Relaxed point defects in Cu2S5Al3PMg (P-4m2)

Each is one defect in a periodic cell, named by the atoms that it adds and removes. Nearby atoms may have rearranged, and its site needn't be the most stable one. Unless it was free, the lattice is the bulk crystal's, which may come from another functional.

Al in place of one S atom (Al25Cu16Mg8P8S39, charge +3), relaxed in r2SCAN:
96
Lattice="7.5728 7.5728 0 -7.5728 7.5728 0 0 0 16.2251" pbc="T T T"
Cu -0.012 3.831 0.026
Cu -0.012 11.314 0.025
S -1.906 3.808 1.314
S 1.906 3.863 1.283
S -1.905 7.572 1.327
S 1.939 7.573 1.283
S -1.906 11.336 1.313
S 1.906 11.283 1.283
S 5.733 7.573 1.397
Al -7.064 7.573 2.082
Al -1.912 5.688 2.605
Al 1.915 5.731 2.614
Al 1.915 9.415 2.614
Al -1.912 9.457 2.605
Al 5.556 5.564 2.651
Al 5.556 9.58 2.651
Al 1.988 2.218 2.757
Al 1.986 12.931 2.754
S -3.761 5.701 3.94
S -3.76 9.442 3.941
P -0.022 1.877 3.959
P -0.002 5.68 3.975
S 3.751 5.681 3.95
P -0.003 9.465 3.975
S 3.75 9.464 3.95
P -0.023 13.267 3.96
Cu 3.758 3.772 5.26
Cu -3.786 7.571 5.281
Cu 3.775 7.573 5.273
Cu 3.758 11.372 5.26
Al -0.019 3.843 5.422
Al -7.566 7.572 5.441
Al -0.008 7.572 5.38
Al -0.018 11.302 5.422
S -1.922 3.779 6.609
S 1.878 3.771 6.616
S -5.665 7.572 6.599
S -1.9 7.572 6.6
S 1.89 7.572 6.594
S 5.67 7.572 6.587
S -1.921 11.365 6.609
S 1.879 11.373 6.616
Mg -1.883 5.692 8.143
Mg 1.882 5.694 8.137
Mg 5.689 5.689 8.145
Mg 1.882 9.45 8.137
Mg -1.882 9.452 8.143
Mg 5.689 9.454 8.145
Mg -5.691 5.691 8.155
Mg -5.691 9.453 8.155
S -0.002 1.898 9.647
S -3.785 5.676 9.619
S 0.002 5.674 9.642
S 3.786 5.676 9.615
S -3.785 9.467 9.619
S 0.002 9.47 9.642
S 3.786 9.469 9.615
S -0.002 13.246 9.647
Al -7.571 7.572 10.874
Al -3.781 7.572 10.863
Al 0.004 7.572 10.875
Al 3.786 7.573 10.859
Cu 0.013 3.789 11.006
Cu 3.787 3.788 10.983
Cu 0.013 11.355 11.005
Cu 3.787 11.357 10.983
S -1.89 3.791 12.291
S 1.904 3.79 12.311
P -5.674 7.572 12.258
P -1.896 7.572 12.257
P 1.903 7.572 12.255
P 5.681 7.571 12.253
S -1.89 11.353 12.29
S 1.904 11.355 12.311
Al -1.898 1.944 13.574
Al 1.912 1.933 13.586
Al -1.876 5.635 13.594
Al 1.895 5.645 13.603
Al -1.876 9.509 13.594
Al 1.894 9.499 13.603
Al -1.898 13.199 13.574
Al 1.911 13.212 13.586
S 0.008 1.963 14.916
S -3.783 5.629 14.911
S 0.006 5.677 14.913
S 3.807 5.665 14.903
S -3.783 9.515 14.912
S 0.006 9.468 14.913
S 3.808 9.479 14.902
S 0.007 13.183 14.917
Cu -3.377 7.572 15.882
Cu 7.293 7.574 15.899
Cu 3.779 7.572 16.132
Cu 3.798 3.813 16.222
Cu -0.001 7.572 16.212
Cu 3.798 11.33 16.222

Al in place of one S atom (Al25Cu16Mg8P8S39, charge -1), loosely relaxed in r2SCAN:
96
Lattice="7.5728 7.5728 0 -7.5728 7.5728 0 0 0 16.2251" pbc="T T T"
Cu 3.841 7.572 0.027
Cu 0.008 3.836 0.078
Cu 3.765 3.839 0.061
Cu -0.103 7.571 0.053
Cu 0.009 11.309 0.077
Cu 3.764 11.306 0.06
Al -5.649 7.573 1.029
S -1.909 3.793 1.344
S -2.069 7.573 1.329
S 1.884 7.571 1.303
S 5.798 7.571 1.289
S -1.907 11.35 1.342
S 1.896 3.906 1.362
S 1.896 11.236 1.363
Al -1.885 1.889 2.623
Al -5.594 5.652 2.604
Al 1.934 5.731 2.646
Al 1.933 9.41 2.646
Al -5.596 9.491 2.605
Al -1.887 13.253 2.622
Al -1.982 5.673 2.659
Al -1.984 9.472 2.66
S 3.816 5.716 3.924
S 3.816 9.428 3.922
P 0.007 1.927 4.009
S -3.761 5.596 4.027
P -0.017 5.689 3.991
S -3.763 9.545 4.028
P -0.018 9.455 3.992
P 0.006 13.212 4.004
Cu -3.769 7.571 5.208
Cu 3.817 3.869 5.312
Al -7.558 7.568 5.321
Cu 3.808 7.572 5.28
Cu 3.816 11.272 5.312
Al -0.023 3.792 5.381
Al -0.023 7.572 5.366
Al -0.023 11.351 5.381
S 1.888 3.808 6.629
S -5.669 7.573 6.582
S -1.899 7.571 6.628
S 1.888 7.57 6.594
S 5.706 7.572 6.61
S 1.887 11.333 6.631
S -1.883 3.782 6.687
S -1.883 11.36 6.687
Mg -1.865 1.864 8.135
Mg 1.877 1.879 8.084
Mg -1.89 5.696 8.144
Mg 1.878 5.7 8.113
Mg -1.889 9.447 8.144
Mg 1.878 9.441 8.113
Mg -1.864 13.278 8.134
Mg 1.875 13.264 8.083
S 0.022 1.881 9.648
S -3.815 5.693 9.611
S 0.007 5.683 9.646
S 3.782 5.688 9.604
S -3.814 9.451 9.612
S 0.006 9.459 9.647
S 3.781 9.455 9.605
S 0.022 13.261 9.647
Al -7.567 7.571 10.896
Al -3.805 7.572 10.877
Al 0.003 7.571 10.886
Al 3.773 7.571 10.863
Cu 0.022 3.783 10.994
Cu 3.742 3.785 10.958
Cu 0.022 11.36 10.994
Cu 3.743 11.359 10.958
S -1.912 3.785 12.224
P -1.902 7.573 12.247
P 5.663 7.571 12.244
S -1.912 11.358 12.224
S 1.89 3.791 12.322
P -5.68 7.572 12.293
P 1.893 7.573 12.267
S 1.891 11.351 12.322
Al -1.93 1.958 13.567
Al -1.873 5.61 13.566
Al 1.883 5.643 13.633
Al -1.874 9.535 13.567
Al 1.883 9.501 13.634
Al -1.93 13.184 13.567
Al 1.875 13.21 13.65
Al 1.876 1.933 13.651
S -0.066 2.017 14.859
S -3.747 5.552 14.855
S -0.02 5.686 14.907
S 3.785 5.685 14.899
S -0.02 9.457 14.908
S 3.786 9.459 14.899
S -3.747 9.592 14.856
S -0.067 13.127 14.859
Cu -3.652 7.572 15.812
Cu 7.521 7.571 15.872

Al in place of one S atom (Al25Cu16Mg8P8S39, charge -3), loosely relaxed in r2SCAN:
96
Lattice="7.5728 7.5728 0 -7.5728 7.5728 0 0 0 16.2251" pbc="T T T"
Cu -0.032 3.799 0.007
Cu 3.773 3.829 0.031
Cu 3.763 11.343 0.013
Cu -0.018 11.353 0
Al -5.241 7.605 0.167
Cu -7.491 7.583 0.819
S -1.921 3.783 1.346
S 1.867 3.867 1.288
S 1.856 7.578 1.337
S 1.871 11.293 1.293
S -1.902 11.38 1.348
S -1.791 7.579 1.445
S 5.464 7.578 1.379
Al -5.907 5.978 2.073
Al -5.905 9.195 2.104
Cu -4.027 7.572 2.224
Al 1.92 5.671 2.612
Al 1.917 9.485 2.612
Al -1.939 5.646 2.684
Al 5.627 5.687 2.653
Al -1.939 9.513 2.683
Al 5.622 9.472 2.651
P 0.016 1.908 3.935
S -3.818 5.613 3.891
S -3.809 9.553 3.901
P 0.026 13.263 3.925
P 0.016 5.661 4.018
S 3.759 5.667 3.961
P 0.016 9.49 4.02
S 3.755 9.485 3.959
Cu -3.782 7.58 5.015
Cu 3.78 7.576 5.242
Al 0.003 0.008 5.274
Cu -3.766 3.793 5.302
Cu -3.758 11.366 5.317
Al 0.03 11.414 5.34
Al 0.021 3.748 5.354
Al -0.018 7.575 5.352
S -5.669 7.58 6.535
S 1.899 3.775 6.649
S -1.919 7.572 6.585
S 1.88 7.571 6.609
S 5.693 7.572 6.586
S -1.85 11.375 6.649
S 1.901 11.377 6.645
S -1.866 3.78 6.651
Mg -5.695 5.738 8.08
Mg -1.888 5.699 8.111
Mg 1.867 5.684 8.112
Mg 5.688 5.705 8.121
Mg -5.701 9.417 8.089
Mg -1.9 9.449 8.103
Mg 5.696 9.441 8.116
Mg 1.867 9.463 8.1
S 0.008 1.879 9.63
S -3.806 5.702 9.592
S -0.002 5.659 9.64
S 3.765 5.657 9.607
S -3.81 9.455 9.599
S -0.008 9.455 9.62
S 3.768 9.455 9.59
S 0.012 13.283 9.62
Al 3.765 7.56 10.849
Al -7.559 7.58 10.912
Al -3.82 7.578 10.887
Al -0.009 7.561 10.867
Cu 0.07 3.757 11.04
Cu 3.673 3.755 11.026
Cu 0.037 11.374 10.972
Cu 3.718 11.372 10.963
S -1.916 3.793 12.198
P 1.882 7.543 12.239
P -1.9 7.577 12.226
P 5.647 7.579 12.219
S -1.907 11.371 12.182
P -5.681 7.563 12.297
S 1.876 11.401 12.336
S 1.871 3.631 12.446
Al -1.857 9.557 13.549
Al -1.944 1.972 13.56
Al -1.902 5.611 13.566
Al 1.874 5.571 13.593
Al 1.883 9.51 13.583
Al -1.929 13.183 13.555
Al 1.871 13.273 13.747
Al -5.679 9.272 13.963
S -0.188 1.925 14.918
S -3.719 5.615 14.88
S -0.022 5.678 14.869
S 3.762 5.682 14.863
S 0.009 9.469 14.865
S 3.75 9.472 14.865
S -3.608 9.561 14.907
S -0.12 13.208 14.87
Cu -0.001 7.574 16.169
Cu 3.674 7.575 16.152

Al in place of one S atom (Al25Cu16Mg8P8S39, charge -2, atomic moments summing to 0.4 μB), loosely relaxed in r2SCAN:
96
Lattice="7.5728 7.5728 0 -7.5728 7.5728 0 0 0 16.2251" pbc="T T T"
Cu -0.039 7.571 0.023
Cu 0.006 3.827 0.073
Cu 3.766 3.828 0.056
Cu 0.006 11.316 0.073
Cu 3.766 11.315 0.056
Al -5.669 7.571 0.922
S -1.908 3.792 1.349
S -1.93 7.571 1.334
S 1.891 7.571 1.321
S 5.674 7.571 1.307
S -1.908 11.351 1.349
S 1.895 3.902 1.355
S 1.895 11.241 1.355
Al -5.603 5.723 2.534
Al -5.603 9.42 2.534
Al 1.934 5.719 2.645
Al 5.677 5.686 2.627
Al 1.934 9.424 2.645
Al 5.677 9.457 2.626
Al -1.969 5.684 2.652
Al -1.969 9.459 2.651
S 3.807 5.701 3.94
S 3.807 9.443 3.94
P 0.01 1.926 3.993
S -3.767 5.61 3.998
P -0.012 5.682 4.003
S -3.766 9.533 3.998
P -0.012 9.46 4.003
P 0.01 13.217 3.993
Cu -3.765 7.572 5.192
Cu 3.819 3.839 5.304
Al -7.56 7.571 5.302
Cu 3.808 7.572 5.273
Cu 3.818 11.305 5.304
Al -0.023 3.778 5.375
Al -0.023 7.572 5.364
Al -0.023 11.365 5.375
S 1.888 3.799 6.632
S -5.669 7.571 6.574
S -1.9 7.571 6.631
S 1.888 7.571 6.597
S 5.708 7.571 6.611
S 1.888 11.344 6.632
S -1.884 3.786 6.692
S -1.884 11.356 6.693
Mg -1.865 1.865 8.134
Mg -5.697 5.7 8.081
Mg -1.889 5.697 8.148
Mg 1.878 5.695 8.106
Mg -5.697 9.442 8.081
Mg -1.889 9.445 8.148
Mg 1.877 9.448 8.106
Mg -1.865 13.277 8.134
S 0.024 1.873 9.647
S -3.817 5.699 9.613
S 0.012 5.68 9.646
S 3.778 5.685 9.604
S -3.817 9.444 9.612
S 0.012 9.462 9.646
S 3.778 9.458 9.604
S 0.024 13.269 9.647
Al -7.558 7.571 10.915
Al -3.813 7.571 10.895
Al 0.005 7.571 10.885
Al 3.773 7.571 10.862
Cu 0.039 3.774 10.997
Cu 3.73 3.778 10.963
Cu 0.039 11.368 10.996
Cu 3.73 11.365 10.963
S -1.909 3.787 12.204
P -1.898 7.571 12.242
P 5.66 7.571 12.241
S -1.909 11.356 12.204
S 1.892 3.761 12.347
P -5.679 7.572 12.323
P 1.894 7.571 12.263
S 1.892 11.382 12.347
Al -1.932 1.965 13.56
Al -1.871 5.605 13.562
Al 1.885 5.631 13.628
Al -1.871 9.537 13.562
Al 1.885 9.512 13.628
Al -1.932 13.177 13.56
Al 1.88 1.904 13.723
Al 1.88 13.24 13.723
S -0.1 1.999 14.869
S -3.71 5.573 14.865
S -0.012 5.679 14.896
S 3.781 5.677 14.889
S -0.012 9.464 14.896
S 3.781 9.466 14.889
S -3.71 9.57 14.865
S -0.1 13.145 14.869
Cu -3.61 7.572 15.931
Cu 7.427 7.572 15.969
Cu 3.79 7.572 16.22

Al in place of one Cu atom (Al25Cu15Mg8P8S40, charge +2), loosely relaxed in r2SCAN:
96
Lattice="7.5728 7.5728 0 -7.5728 7.5728 0 0 0 16.2251" pbc="T T T"
Cu 0 0.001 0
Cu -3.787 3.788 0.005
Al 3.786 3.787 0
Cu -3.787 7.574 0.007
Cu -0.001 7.574 0
Cu 3.786 7.577 0.01
Cu -0.001 11.36 0.001
S -1.888 3.788 1.306
S 1.933 3.789 1.298
S -5.673 7.564 1.302
S -1.899 7.565 1.301
S 1.899 7.584 1.302
S 5.675 7.583 1.303
S -1.934 11.361 1.299
S 1.887 11.36 1.305
Al -5.634 5.667 2.609
Al -1.937 5.668 2.61
Al 1.937 9.481 2.61
Al 5.636 9.481 2.61
Al 1.931 5.762 2.654
Al 5.644 5.761 2.655
Al -5.641 9.388 2.653
Al -1.93 9.388 2.654
S -3.786 5.672 3.912
S 3.787 5.668 3.924
S -3.786 9.48 3.924
S 3.787 9.475 3.911
P -0.003 1.908 3.966
P -0.005 5.668 3.967
P 0.005 9.479 3.967
P 0.008 13.243 3.968
Cu -3.786 7.568 5.225
Cu 3.786 7.581 5.225
Cu -3.787 3.787 5.255
Cu 3.787 3.788 5.275
Al 0 0.003 5.351
Al 0.005 3.787 5.378
Al 0.002 7.573 5.351
Al -0.003 11.361 5.377
S -1.894 3.788 6.61
S 1.897 3.788 6.618
S -5.675 7.572 6.576
S -1.896 7.573 6.576
S 1.898 7.576 6.577
S 5.676 7.576 6.577
S -1.895 11.36 6.617
S 1.894 11.361 6.61
Mg -1.882 1.884 8.111
Mg 1.877 1.878 8.111
Mg -5.687 5.692 8.111
Mg -1.882 5.692 8.111
Mg 1.878 5.698 8.111
Mg 5.697 5.697 8.11
Mg -1.876 9.45 8.111
Mg 1.885 9.457 8.111
S -0.001 1.898 9.645
S -3.785 5.681 9.613
S -0.001 5.677 9.644
S 3.788 5.679 9.605
S -3.786 9.47 9.604
S 0.003 9.47 9.643
S 3.788 9.466 9.613
S 0.004 13.25 9.644
Al -3.785 7.579 10.843
Al 3.786 7.569 10.844
Al 0.002 0.001 10.869
Al 0 7.574 10.868
Cu -3.786 3.787 10.978
Cu -0.007 3.787 11.006
Cu 3.787 3.787 10.957
Cu 0.008 11.36 11.006
S -1.902 3.788 12.313
S 1.907 3.787 12.298
P -5.666 7.572 12.256
P -1.904 7.569 12.257
P 1.904 7.577 12.256
P 5.669 7.578 12.255
S -1.905 11.36 12.299
S 1.903 11.361 12.315
Al -1.907 1.938 13.613
Al 1.814 1.933 13.568
Al -1.906 5.637 13.613
Al 1.814 5.642 13.568
Al -1.81 9.505 13.568
Al 1.91 9.509 13.612
Al -1.811 13.216 13.568
Al 1.909 13.212 13.613
S -0.01 1.902 14.921
S 3.788 5.639 14.926
S -3.785 5.686 14.919
S -0.009 5.674 14.922
S -3.784 9.509 14.924
S 0.013 9.475 14.921
S 3.788 9.463 14.92
S 0.012 13.245 14.922
Cu -0.005 3.787 16.223

Al in place of one Mg atom (Al49Cu32Mg15P16S80, charge +1), relaxed in r2SCAN:
192
Lattice="15.1456 0 0 0 15.1456 0 0 0 16.2251" pbc="T T T"
Cu 7.561 0.001 0.002
Cu 3.781 3.78 0
Cu 7.559 3.78 0.019
Cu 15.138 3.782 0.017
Cu 0.001 7.56 -0.001
Cu 7.559 7.559 0
Cu 0 11.358 0.021
Cu 3.779 11.358 0.003
Cu 7.557 11.37 0.019
Cu 11.369 11.369 0.001
Cu 15.138 15.137 0
S 5.661 0 1.32
S 9.471 0.001 1.308
S 13.241 -0.001 1.317
S 1.896 3.783 1.319
S 5.661 3.783 1.325
S 9.471 3.784 1.312
S 13.241 3.781 1.322
S 1.9 7.562 1.321
S 5.659 7.564 1.32
S 9.475 7.567 1.302
S 13.252 7.559 1.324
S 1.899 11.364 1.33
S 5.66 11.366 1.329
S 9.474 11.364 1.308
S 13.25 11.366 1.33
S 1.897 15.143 1.312
Al 1.933 1.89 2.601
Al 5.64 1.891 2.612
Al 9.499 1.893 2.602
Al 13.201 1.891 2.608
Al 1.936 5.672 2.616
Al 5.633 5.674 2.618
Al 9.504 5.679 2.6
Al 13.217 5.668 2.621
Al 1.936 9.462 2.61
Al 5.638 9.463 2.609
Al 9.503 9.465 2.592
Al 13.214 9.462 2.608
Al 1.937 13.256 2.617
Al 5.634 13.256 2.62
Al 9.503 13.253 2.601
Al 13.214 13.258 2.62
S 3.776 1.894 3.922
S 11.351 1.899 3.917
S 3.778 5.65 3.941
S 11.356 5.672 3.915
S 3.786 9.467 3.922
S 11.354 9.47 3.905
S 11.355 13.245 3.917
S 3.779 13.268 3.944
P 0 1.891 3.971
P 7.57 1.896 3.973
P 0.012 5.665 3.995
P 7.573 5.678 3.965
P 0.002 9.464 3.971
P 7.575 9.468 3.961
P 7.574 13.249 3.968
P 0.01 13.251 3.992
Cu 11.34 3.787 5.248
Cu 3.786 7.564 5.221
Cu 11.349 7.574 5.213
Cu 3.792 11.359 5.25
Cu 11.352 11.351 5.246
Cu 11.336 15.144 5.217
Cu 3.786 0.023 5.258
Cu 3.782 3.759 5.273
Al 7.575 7.574 5.34
Al 7.579 15.143 5.342
Al 15.115 0.011 5.351
Al 7.579 3.792 5.352
Al 15.119 3.763 5.365
Al 0 7.572 5.356
Al 15.143 11.35 5.365
Al 7.577 11.355 5.352
S 9.463 0.003 6.598
S 5.685 3.801 6.614
S 9.458 3.787 6.626
S 13.242 3.795 6.62
S 1.9 7.539 6.594
S 5.679 7.575 6.579
S 9.467 7.574 6.585
S 13.241 7.575 6.578
S 1.895 11.362 6.618
S 5.686 11.354 6.612
S 9.463 11.357 6.615
S 13.249 11.354 6.613
S 5.683 15.137 6.592
S 13.233 15.14 6.59
S 1.89 0.084 6.68
S 1.884 3.669 6.721
Al 1.857 1.856 8.112
Mg 5.69 1.888 8.076
Mg 9.439 1.885 8.122
Mg 13.235 1.884 8.088
Mg 1.888 5.69 8.149
Mg 5.708 5.707 8.112
Mg 9.45 5.7 8.115
Mg 13.251 5.71 8.115
Mg 1.885 9.439 8.104
Mg 5.7 9.45 8.11
Mg 13.259 9.449 8.112
Mg 9.453 9.452 8.113
Mg 1.885 13.234 8.138
Mg 13.25 13.249 8.113
Mg 5.711 13.25 8.111
Mg 9.45 13.259 8.113
S 0.086 1.889 9.544
S 3.669 1.884 9.504
S 7.539 1.899 9.632
S 11.362 1.894 9.608
S 3.801 5.686 9.61
S 7.576 5.678 9.646
S 11.355 5.685 9.613
S 15.137 5.681 9.634
S 0.004 9.461 9.628
S 3.787 9.457 9.599
S 7.575 9.466 9.641
S 11.358 9.461 9.61
S 3.796 13.241 9.606
S 7.575 13.241 9.647
S 11.355 13.248 9.613
S 15.14 13.232 9.635
Al 7.572 -0.001 10.871
Al 3.793 7.579 10.874
Al 7.575 7.575 10.885
Al 11.355 7.576 10.874
Al 15.143 7.578 10.884
Al 0.012 15.115 10.874
Al 3.763 15.119 10.861
Al 11.351 15.143 10.862
Cu 0.023 3.783 10.968
Cu 3.759 3.784 10.954
Cu 7.565 3.785 11.006
Cu 11.361 3.791 10.978
Cu -0.001 11.335 11.01
Cu 3.788 11.338 10.981
Cu 7.576 11.348 11.013
Cu 11.353 11.351 10.982
P 5.665 0.012 12.231
P 13.253 0.009 12.235
P 1.89 -0.001 12.255
P 9.464 0.002 12.255
S 1.894 3.775 12.302
S 5.65 3.777 12.284
S 9.468 3.785 12.303
S 13.268 3.778 12.282
P 1.897 7.57 12.253
P 5.68 7.572 12.262
P 9.468 7.574 12.266
P 13.249 7.573 12.258
S 1.9 11.35 12.308
S 5.673 11.356 12.31
S 9.47 11.354 12.32
S 13.245 11.354 12.309
Al 1.89 1.932 13.624
Al 5.673 1.935 13.608
Al 9.462 1.935 13.615
Al 13.257 1.936 13.608
Al 1.892 5.639 13.612
Al 5.675 5.633 13.607
Al 9.464 5.637 13.616
Al 13.257 5.633 13.604
Al 1.894 9.498 13.623
Al 5.68 9.504 13.625
Al 9.466 9.503 13.632
Al 13.253 9.503 13.624
Al 1.892 13.2 13.617
Al 5.669 13.217 13.603
Al 9.462 13.213 13.617
Al 13.258 13.213 13.605
S 3.783 1.896 14.906
S 7.563 1.9 14.904
S 11.365 1.898 14.896
S 15.144 1.896 14.913
S 0 5.661 14.905
S 3.783 5.66 14.9
S 7.564 5.659 14.905
S 11.366 5.659 14.897
S 0.002 9.47 14.917
S 3.785 9.471 14.913
S 7.568 9.475 14.923
S 11.365 9.473 14.918
S 0 13.24 14.907
S 3.783 13.241 14.903
S 11.366 13.249 14.895
S 7.56 13.252 14.902
Cu 11.358 -0.001 16.206
Cu 11.359 3.778 16.223
Cu 3.78 7.559 16.206
Cu 11.37 7.557 16.208
Cu 3.783 15.138 16.209

One Cu vacancy (Al48Cu31Mg16P16S80, charge -1), relaxed in r2SCAN:
191
Lattice="15.1456 0 0 0 15.1456 0 0 0 16.2251" pbc="T T T"
Cu 0.002 -0.001 0.002
Cu 7.573 0 0.001
Cu 0.001 3.786 0.026
Cu 3.787 3.785 0.01
Cu 7.573 3.786 0.026
Cu 11.359 3.786 -0.001
Cu 0.003 7.572 0.002
Cu 7.575 7.572 0.001
Cu 0.007 11.359 0.024
Cu 3.789 11.358 0.002
Cu 7.571 11.359 0.024
Cu 11.362 11.358 0.007
S 9.478 0.001 1.313
S 13.244 0.001 1.313
S 1.898 3.786 1.32
S 5.678 3.786 1.32
S 9.48 3.786 1.32
S 13.24 3.786 1.319
S 1.899 7.575 1.315
S 5.678 7.575 1.314
S 9.479 7.572 1.313
S 13.245 7.572 1.313
S 1.908 11.359 1.324
S 5.671 11.359 1.324
S 9.476 11.359 1.323
S 13.248 11.359 1.323
S 1.899 15.142 1.315
S 5.677 15.142 1.314
Al 1.976 1.896 2.632
Al 5.598 1.896 2.632
Al 9.49 1.895 2.619
Al 13.23 1.895 2.618
Al 1.977 5.676 2.632
Al 5.599 5.677 2.632
Al 9.492 5.678 2.619
Al 13.232 5.677 2.618
Al 1.94 9.459 2.612
Al 5.638 9.459 2.612
Al 9.505 9.462 2.612
Al 13.219 9.462 2.611
Al 1.94 13.258 2.612
Al 5.637 13.258 2.612
Al 9.503 13.257 2.612
Al 13.218 13.257 2.612
S 3.787 1.944 3.931
S 11.36 1.894 3.904
S 3.788 5.629 3.931
S 11.362 5.678 3.904
S 3.789 9.467 3.924
S 11.362 9.471 3.917
S 11.361 13.247 3.917
S 3.788 13.25 3.924
P 0.011 1.9 3.974
P 7.563 1.902 3.974
P 0.012 5.672 3.974
P 7.564 5.67 3.973
P 0.003 9.468 3.972
P 7.575 9.468 3.972
P 0.003 13.249 3.972
P 7.574 13.25 3.973
Cu 3.79 0.04 5.201
Cu 11.362 0.003 5.223
Cu 11.36 3.786 5.229
Cu 3.795 7.532 5.201
Cu 11.367 7.569 5.223
Al 0.008 0.009 5.345
Al 7.569 0.01 5.345
Al 0.011 7.564 5.346
Al 7.571 7.563 5.345
Cu 3.789 11.358 5.253
Cu 11.362 11.359 5.256
Al 0.011 3.786 5.393
Al 7.563 3.786 5.394
Al 0.007 11.359 5.358
Al 7.571 11.359 5.358
S 9.47 0.003 6.589
S 13.253 0.002 6.59
S 1.852 3.786 6.636
S 5.721 3.786 6.636
S 9.494 3.786 6.61
S 13.227 3.786 6.609
S 1.9 7.575 6.588
S 5.681 7.576 6.589
S 9.472 7.57 6.588
S 13.256 7.569 6.59
S 1.893 11.359 6.625
S 5.685 11.359 6.625
S 9.463 11.359 6.621
S 13.26 11.359 6.621
S 1.898 15.142 6.588
S 5.679 15.142 6.589
Mg 1.875 1.907 8.094
Mg 5.7 1.908 8.094
Mg 9.45 1.891 8.109
Mg 13.271 1.892 8.109
Mg 1.876 5.664 8.094
Mg 5.701 5.664 8.095
Mg 9.451 5.682 8.109
Mg 13.272 5.681 8.109
Mg 1.88 9.443 8.11
Mg 5.698 9.445 8.111
Mg 9.452 9.447 8.111
Mg 13.272 9.447 8.111
Mg 1.879 13.273 8.111
Mg 5.696 13.274 8.111
Mg 9.451 13.271 8.111
Mg 13.271 13.271 8.111
S 3.787 1.883 9.606
S 7.577 1.888 9.647
S 11.361 1.887 9.609
S 15.143 1.888 9.647
S -0.001 5.683 9.647
S 3.788 5.688 9.606
S 7.578 5.684 9.648
S 11.361 5.686 9.609
S 0.002 9.47 9.644
S 3.788 9.465 9.608
S 7.576 9.47 9.645
S 11.362 9.462 9.607
S 0.001 13.247 9.645
S 7.575 13.248 9.645
S 3.788 13.252 9.609
S 11.361 13.255 9.607
Al 0.002 0 10.882
Al 3.787 0.003 10.862
Al 7.574 0 10.882
Al 11.36 0 10.868
Al 0.003 7.572 10.882
Al 3.788 7.569 10.862
Al 7.574 7.572 10.882
Al 11.361 7.572 10.868
Cu 0.002 3.786 11.005
Cu 3.788 3.786 10.966
Cu 7.575 3.786 11.005
Cu 11.361 3.786 10.976
Cu 0.004 11.358 11.011
Cu 3.789 11.358 10.974
Cu 7.575 11.359 11.011
Cu 11.362 11.359 10.976
S 1.902 3.786 12.311
S 5.674 3.786 12.311
S 9.475 3.786 12.311
S 13.247 3.786 12.311
P 1.899 7.577 12.258
P 5.677 7.577 12.258
P 9.471 7.576 12.259
P 13.251 7.575 12.258
S 1.904 11.359 12.313
S 5.674 11.359 12.313
S 9.476 11.359 12.312
S 13.247 11.359 12.312
P 1.898 15.141 12.258
P 5.676 15.141 12.257
P 9.47 15.142 12.258
P 13.25 15.143 12.258
Al 1.895 1.931 13.619
Al 5.68 1.931 13.619
Al 9.465 1.931 13.618
Al 13.256 1.932 13.618
Al 1.896 5.641 13.619
Al 5.68 5.641 13.619
Al 9.465 5.641 13.618
Al 13.257 5.641 13.618
Al 1.896 9.505 13.622
Al 5.68 9.505 13.622
Al 9.468 9.505 13.621
Al 13.255 9.505 13.621
Al 1.896 13.213 13.622
Al 5.68 13.213 13.622
Al 9.468 13.213 13.621
Al 13.254 13.213 13.62
S 0 1.903 14.913
S 3.787 1.902 14.907
S 7.575 1.903 14.912
S 11.36 1.901 14.905
S 0 5.669 14.912
S 3.788 5.669 14.907
S 7.576 5.668 14.912
S 11.361 5.671 14.905
S 0.001 9.476 14.914
S 3.788 9.473 14.91
S 7.576 9.476 14.914
S 11.361 9.477 14.91
S 0 13.241 14.914
S 3.788 13.243 14.91
S 7.576 13.241 14.914
S 11.361 13.24 14.91
Cu 3.788 0.001 16.216
Cu 11.361 0 16.209
Cu 3.788 7.57 16.216
Cu 11.361 7.571 16.209
